Relaxed surfaces of GeSi7 (P-43m)

Miller indices refer to the conventional cell with roughly a = 5.5 Å. A slab's termination, or an adsorbate's site, needn't be the most stable one. Unless it was free, the lattice is the bulk crystal's, which may come from another functional.

A (100) slab (6 Ge and 42 Si atoms), relaxed in r2SCAN with the first 16 atoms held:
48
Lattice="7.7336 0 0 0 7.7336 0 0 0 28.9249" pbc="T T F"
Ge 0 0 12.418
Si 3.867 0 12.418
Si 0 3.867 12.418
Ge 3.867 3.867 12.418
Si 1.952 0 13.799
Si 5.781 0 13.799
Si 1.914 3.867 13.799
Si 5.819 3.867 13.799
Si 1.933 1.933 15.153
Si 5.8 1.933 15.153
Si 1.933 5.8 15.153
Si 5.8 5.8 15.153
Si 3.867 1.914 16.506
Si 0 1.952 16.506
Si 0 5.781 16.506
Si 3.867 5.819 16.506
Ge 0 0.619 6.716
Ge 3.867 3.248 6.715
Si 3.867 0.95 7.57
Si 0 2.917 7.57
Si 1.836 0.077 8.286
Si 5.898 0.077 8.286
Si 2.032 3.789 8.286
Si 5.702 3.789 8.286
Si 1.934 5.8 9.575
Si 5.8 5.8 9.575
Si 1.933 1.934 9.779
Si 5.8 1.934 9.779
Si 0 5.771 10.975
Si 3.867 5.83 10.974
Si 0 1.943 11.101
Si 3.867 1.923 11.101
Ge 3.867 3.865 17.823
Ge 0 7.731 17.823
Si 3.867 0 17.947
Si 0 3.867 17.947
Si 1.864 0.012 19.278
Si 5.87 0.012 19.278
Si 2.003 3.878 19.278
Si 5.73 3.878 19.278
Si 2.008 1.929 20.662
Si 5.726 1.929 20.662
Si 1.857 5.796 20.661
Si 5.876 5.796 20.661
Si 0 2.906 21.39
Si 3.867 6.768 21.39
Si 3.867 1.267 21.98
Si 0 5.138 21.987

A (211) slab (5 Ge and 35 Si atoms), relaxed in r2SCAN with the first 16 atoms held:
40
Lattice="7.7336 0 0 0 9.4717 0 0 0 23.9462" pbc="T T F"
Si 1.933 6.314 10.299
Si 5.8 6.314 10.299
Si 1.914 8.675 10.288
Si 5.819 8.675 10.288
Si 0 0 11.415
Ge 3.867 0 11.415
Si 0 2.36 11.437
Si 3.867 2.391 11.415
Si 1.933 3.157 12.531
Si 5.8 3.157 12.531
Si 1.952 5.517 12.52
Si 5.781 5.517 12.52
Ge 0 6.314 13.647
Si 3.867 6.314 13.647
Si 0 8.706 13.647
Si 3.867 8.675 13.669
Si 0.08 8.771 6.755
Ge 3.224 6.205 6.884
Si 0.907 6.788 7.494
Si 3.728 8.409 7.529
Si 2.015 2.499 7.728
Si 5.856 9.337 8
Si 1.862 0.186 8.062
Si 5.765 2.145 8.535
Ge 0.126 3.113 9.082
Si 3.763 3.155 9.171
Si 3.854 5.529 9.178
Si 7.712 5.507 9.192
Si 1.905 0.072 14.74
Si 5.792 0.03 14.756
Si 2.043 2.425 14.81
Si 5.696 2.394 14.788
Si 7.715 3.37 15.41
Si 3.777 5.321 15.871
Si 0.058 5.638 15.996
Ge 3.873 2.962 16.294
Si 5.66 6.531 16.431
Si 2.828 8.225 16.413
Si 5.111 8.68 16.877
Si 2.028 6.244 17.188
